Relaxed structures from a DFT study of a free-standing (001) film of 6 cation layers cut from polar orthorhombic (Pca21) HfO2; polar axis c, with 1 × (3 O replaced by 2 N) on each face per 26 Å² cell, faces named by its polarization as cut

They can include metastable forms, forms that only their symmetry keeps from distorting, and reference structures, such as a clean host or a free molecule. Many lattices were held, and may come from another functional. Learned potentials proposed many of the starting structures, and made any amorphous part.

A film (12 Hf, 4 N and 18 O atoms), relaxed in r2SCAN+rVV10:
34
Lattice="5.0147 0 0 0 5.2247 0 0 0 28.8" pbc="T T F"
O 4.951 1.965 7.019
O 2.367 4.546 7.827
Hf 1.02 0.798 8.211
Hf 3.854 3.191 8.166
N 2.474 1.978 9.065
N 4.868 4.634 9.331
O 5.01 2.051 9.653
Hf 1.378 3.316 10.427
Hf 3.633 0.783 10.467
O 2.021 5.091 11.292
O 2.948 2.517 11.549
O 0.487 3.255 12.232
O 4.567 0.653 12.272
Hf 1.106 5.03 13.218
Hf 3.964 2.429 13.274
O 2.486 1.103 14.115
O 2.557 3.712 14.166
O 0.004 3.832 14.634
O 0.075 1.216 14.685
Hf 3.612 5.114 15.525
Hf 1.455 2.513 15.581
O 3.008 1.665 16.528
O 2.074 4.288 16.568
O 4.628 5.026 17.251
O 0.539 2.452 17.508
Hf 3.942 1.534 18.333
Hf 1.182 4.226 18.372
O 2.565 0.266 19.147
N 2.706 2.907 19.47
N 0.086 0.338 19.735
Hf 1.54 1.518 20.59
Hf 3.721 4.35 20.634
O 0.192 2.994 20.974
O 2.622 0.35 21.781

A film (12 Hf, 4 N and 18 O atoms), relaxed in r2SCAN+rVV10:
34
Lattice="5.0147 0 0 0 5.2247 0 0 0 28.9" pbc="T T F"
O 4.886 1.957 7.008
O 2.388 4.595 7.633
Hf 3.757 3.181 8.146
Hf 1.01 0.759 8.159
N 2.406 1.945 9.227
N 4.876 4.598 9.304
O 4.908 2.055 9.499
Hf 3.684 0.709 10.409
Hf 1.132 3.007 10.738
O 2.273 4.659 11.105
O 0.009 1.405 11.872
O 2.515 1.896 12.012
O 0.182 3.909 12.41
Hf 1.466 0.257 12.939
Hf 3.992 2.54 13.404
O 2.758 4.158 13.8
O 0.062 0.915 14.417
O 2.538 1.372 14.568
O 4.828 3.375 15.137
Hf 3.587 4.989 15.558
Hf 1.094 2.041 16.016
O 2.342 3.651 16.472
O 4.995 0.397 17.061
O 2.538 0.893 17.102
O 0.357 2.807 17.796
Hf 1.459 4.554 18.203
Hf 3.819 1.714 18.547
N 2.808 3.315 19.227
N 2.312 0.646 19.7
O 0.348 3.964 20.032
O 4.713 1.267 20.374
Hf 1.48 2.351 20.554
Hf 3.585 4.583 20.67
O 2.561 3.372 21.892

A film (12 Hf, 4 N and 18 O atoms), relaxed in r2SCAN+rVV10:
34
Lattice="5.0147 0 0 0 5.2247 0 0 0 28.8" pbc="T T F"
O 4.949 1.956 7.022
O 2.364 4.536 7.834
Hf 1.019 0.79 8.215
Hf 3.853 3.183 8.169
N 2.474 1.97 9.067
N 4.865 4.628 9.334
O 5.011 2.045 9.656
Hf 1.379 3.311 10.428
Hf 3.633 0.777 10.47
O 2.015 5.09 11.291
O 2.954 2.518 11.547
O 0.494 3.245 12.236
O 4.561 0.643 12.277
Hf 1.107 5.027 13.219
Hf 3.964 2.426 13.275
O 2.486 1.101 14.114
O 2.558 3.71 14.166
O 0.004 3.829 14.634
O 0.077 1.214 14.686
Hf 3.613 5.113 15.525
Hf 1.456 2.513 15.581
O 3.017 1.671 16.523
O 2.068 4.294 16.564
O 4.622 5.022 17.253
O 0.547 2.449 17.509
Hf 3.944 1.537 18.331
Hf 1.183 4.228 18.371
O 2.566 0.269 19.144
N 2.71 2.911 19.466
N 0.088 0.343 19.733
Hf 1.543 1.523 20.585
Hf 3.723 4.356 20.631
O 0.197 3.002 20.966
O 2.626 0.356 21.778
